Relaxed surfaces of Fe12V6Ga5Ge (Pmmm)

Miller indices refer to the conventional cell with roughly a = 4.1 Å, b = 12.3 Å, c = 5.7 Å. A slab's termination, or an adsorbate's site, needn't be the most stable one. Unless it was free, the lattice is the bulk crystal's, which may come from another functional.

A (010) slab (12 Fe, 5 Ga, 1 Ge and 6 V atoms), relaxed in r2SCAN with the first 8 atoms held:
24
Lattice="4.1113 0 0 0 5.7257 0 0 0 24.8468" pbc="T T F"
Ga 0 0 11.388
Fe 2.056 1.431 11.387
V 0 2.863 11.389
Fe 2.056 4.295 11.387
V 2.056 0 13.446
Fe 0 1.433 13.446
Ga 2.056 2.863 13.446
Fe 0 4.293 13.446
Ge 0 0 7.21
Fe 2.056 1.409 7.239
Fe 2.056 4.316 7.239
V 0 2.863 7.434
V 2.056 0 9.328
Fe 0 1.421 9.319
Ga 2.056 2.863 9.341
Fe 0 4.304 9.319
Ga 0 0 15.486
Fe 2.056 1.44 15.513
V 0 2.863 15.519
Fe 2.056 4.285 15.513
V 2.056 0 17.378
Fe 0 1.449 17.602
Ga 2.056 2.863 17.641
Fe 0 4.277 17.602

A (100) slab (36 Fe, 15 Ga, 3 Ge and 18 V atoms, net moment 0.1 μB), relaxed in r2SCAN with the first 24 atoms held:
72
Lattice="5.7257 0 0 0 12.3318 0 0 0 24.8382" pbc="T T F"
Fe 1.424 0 11.391
Fe 4.301 0 11.391
V 0 2.062 11.391
Ga 2.863 2.053 11.391
Fe 1.431 4.107 11.391
Fe 4.295 4.107 11.391
V 0 6.166 11.391
Ga 2.863 6.166 11.391
Fe 1.431 8.225 11.391
Fe 4.295 8.225 11.391
V 0 10.269 11.391
Ga 2.863 10.279 11.391
Ge 0 0 13.447
V 2.863 0 13.447
Fe 1.428 2.045 13.447
Fe 4.298 2.045 13.447
Ga 0 4.108 13.447
V 2.863 4.109 13.447
Fe 1.433 6.166 13.447
Fe 4.293 6.166 13.447
Ga 0 8.223 13.447
V 2.863 8.223 13.447
Fe 1.428 10.287 13.447
Fe 4.298 10.287 13.447
Fe 1.466 0 7.242
Ga 2.839 2.05 7.196
Fe 1.459 4.139 7.231
Fe 4.27 4.075 7.24
Ga 2.903 6.166 7.193
Fe 1.459 8.192 7.231
Fe 4.27 8.257 7.24
Ga 2.839 10.282 7.196
Fe 4.29 0 7.254
V 5.659 2.051 7.44
V 0.067 6.166 7.432
V 5.659 10.281 7.44
V 2.844 0 9.322
Fe 1.44 2.041 9.344
Fe 4.294 2.052 9.323
Ga 0.003 4.11 9.349
V 2.864 4.109 9.321
Fe 1.438 6.166 9.314
Fe 4.28 6.166 9.339
Ga 0.003 8.221 9.349
V 2.864 8.223 9.321
Fe 1.44 10.291 9.344
Fe 4.294 10.279 9.323
Ge 0.005 0 9.361
Fe 1.415 0 15.484
Fe 4.294 0 15.52
V 0 2.065 15.51
Ga 2.862 2.056 15.49
Fe 1.426 4.104 15.52
Fe 4.31 4.109 15.502
Ga 2.867 6.166 15.489
V 5.706 6.166 15.518
Fe 1.426 8.227 15.52
Fe 4.31 8.223 15.502
V 0 10.267 15.51
Ga 2.862 10.276 15.49
V 2.913 0 17.406
V 2.797 4.106 17.398
V 2.797 8.225 17.398
Ge 0.044 0 17.612
Fe 4.327 2.011 17.602
Fe 1.408 2.083 17.601
Fe 1.424 6.166 17.595
Fe 4.334 6.166 17.61
Fe 1.408 10.249 17.601
Fe 4.327 10.321 17.602
Ga 5.701 4.106 17.65
Ga 5.701 8.226 17.65

A (011) slab (48 Fe, 20 Ga, 4 Ge and 24 V atoms), relaxed in r2SCAN:
96
Lattice="8.2225 0 0 0 13.5962 0 0 0 24.9464" pbc="T T F"
Ga 2.019 6.447 7.158
Ge 0.017 13.373 7.248
Fe 6.161 6.774 7.437
Fe 4.112 13.543 7.423
Fe 8.218 2.184 7.824
Fe 2.054 8.912 7.758
V 6.236 11.755 8.136
V 0.065 4.821 8.206
V 4.043 4.925 8.163
V 1.995 11.68 8.171
Fe 2.01 0.549 8.549
Fe 6.226 0.579 8.532
Fe 0.077 7.311 8.51
Fe 4.007 7.353 8.485
Ga 2.096 3.007 8.912
Ga 6.128 3.063 8.873
Ga 4.145 9.85 8.851
Ga 8.188 9.79 8.908
Fe 6.186 5.535 9.367
Fe 4.111 12.341 9.377
Fe 2.046 5.458 9.46
Fe 0.002 12.266 9.479
V 4.113 1.241 9.831
V 6.162 8.029 9.809
V 0.008 1.174 9.951
V 2.045 7.986 9.959
Fe 6.156 10.497 10.247
Fe 4.121 3.694 10.27
Fe 8.218 3.671 10.279
Fe 2.066 10.476 10.263
Ga 4.113 6.168 10.745
Ga 0.001 6.129 10.774
Ga 2.058 12.93 10.797
Ga 6.167 12.964 10.769
Fe 6.156 1.85 11.148
Fe 4.127 8.654 11.119
Fe 2.077 1.812 11.172
Fe 8.199 8.608 11.157
V 2.056 4.252 11.629
V 6.17 4.274 11.602
V 0.002 11.049 11.638
V 4.108 11.078 11.609
Fe 6.165 6.782 11.989
Fe 4.115 13.593 12.014
Fe 2.056 6.73 12.057
Fe 0.001 13.533 12.078
Ge 0.006 2.392 12.475
Ge 4.117 2.436 12.474
Ga 2.052 9.194 12.478
Ga 6.163 9.23 12.471
Fe 0.004 4.83 12.935
Fe 4.112 4.89 12.87
Fe 6.167 11.694 12.891
Fe 2.054 11.642 12.959
V 2.059 0.554 13.346
V 6.167 0.576 13.319
V 8.219 7.346 13.341
V 4.114 7.375 13.311
Fe 2.045 2.978 13.8
Fe 6.188 3.016 13.775
Fe 0.015 9.77 13.83
Fe 4.087 9.815 13.792
Ga 2.056 5.459 14.18
Ga 6.17 5.493 14.152
Ga 0.002 12.256 14.204
Ga 4.113 12.295 14.175
Fe 0.01 1.134 14.678
Fe 4.107 1.157 14.669
Fe 2.045 7.927 14.702
Fe 6.177 7.948 14.686
V 4.12 3.654 14.998
V 6.156 10.438 14.99
V 0.002 3.586 15.118
V 2.05 10.395 15.14
Fe 4.113 6.158 15.47
Fe 6.158 12.966 15.488
Fe 0 6.083 15.571
Fe 2.075 12.889 15.581
Ga 6.208 1.82 16.035
Ga 4.076 8.634 16.041
Ga 2.016 1.764 16.075
Ga 0.034 8.574 16.098
Fe 2.114 4.248 16.417
Fe 6.121 4.278 16.4
Fe 4.188 11.113 16.438
Fe 8.119 11.07 16.463
V 4.176 0.009 16.741
V 2.125 6.668 16.813
V 6.107 6.743 16.778
V 8.154 13.498 16.785
Fe 4.107 2.64 17.123
Fe 6.166 9.51 17.192
Fe 0 4.882 17.526
Fe 2.05 11.651 17.512
Ge 4.129 5.049 17.7
Ga 6.129 11.977 17.789

A (110) slab (36 Fe, 15 Ga, 3 Ge and 18 V atoms, net moment 0.2 μB), relaxed in r2SCAN with the first 28 atoms held:
72
Lattice="5.7257 0 0 0 12.9991 0 0 0 26.2622" pbc="T T F"
V 0 1.306 11.182
Ga 2.863 1.297 11.179
Ga 0 7.801 11.18
V 2.863 7.801 11.18
Fe 1.431 3.246 11.828
Fe 4.295 3.246 11.828
Fe 1.428 9.759 11.833
Fe 4.298 9.759 11.833
V 0 5.199 12.48
Ga 2.863 5.199 12.48
Ge 0 11.699 12.48
V 2.863 11.699 12.48
Fe 1.428 0.64 13.126
Fe 4.298 0.64 13.126
Fe 1.431 7.153 13.131
Fe 4.295 7.153 13.131
Ga 0 2.597 13.779
V 2.863 2.597 13.779
V 0 9.092 13.777
Ga 2.863 9.101 13.78
Fe 1.433 4.549 14.43
Fe 4.293 4.549 14.43
Fe 1.424 11.049 14.43
Fe 4.301 11.049 14.43
V 0 0.006 15.082
Ga 0 6.501 15.08
V 2.863 6.501 15.08
Ga 2.863 12.996 15.079
Ga 0.01 9.007 7.282
V 2.862 9.114 7.455
Fe 1.53 4.305 7.943
Fe 1.419 10.998 7.902
Fe 4.316 10.968 7.889
Fe 4.239 4.429 7.995
Ga 2.815 6.48 8.473
Ge 5.701 12.993 8.522
V 5.662 6.434 8.649
V 2.819 12.923 8.698
Fe 1.433 1.971 9.105
Fe 4.321 2.009 9.125
Fe 1.448 8.432 9.208
Fe 4.288 8.408 9.199
Ga 0.011 3.903 9.927
V 2.852 3.897 9.937
Ga 2.869 10.381 9.902
V 5.717 10.384 9.908
Fe 1.437 5.864 10.518
Fe 4.293 5.866 10.488
Fe 4.308 12.348 10.534
Fe 1.438 12.354 10.498
Fe 4.301 1.931 15.738
Fe 1.44 8.456 15.732
Fe 1.432 1.928 15.77
Fe 4.301 8.45 15.763
Ga 2.878 3.889 16.33
V 5.718 3.896 16.321
Ge 0.005 10.418 16.343
V 2.848 10.405 16.353
Fe 4.317 12.359 17.046
Fe 1.465 5.78 17.13
Fe 1.423 12.387 17.053
Fe 4.298 5.822 17.152
V 2.797 1.356 17.614
V 5.668 7.874 17.558
Ga 5.675 1.317 17.782
Ga 2.839 7.798 17.763
Fe 1.383 3.36 18.261
Fe 4.396 3.494 18.315
Fe 1.45 9.835 18.349
Fe 4.286 9.81 18.348
V 5.713 11.684 18.804
Ga 2.867 11.793 18.977
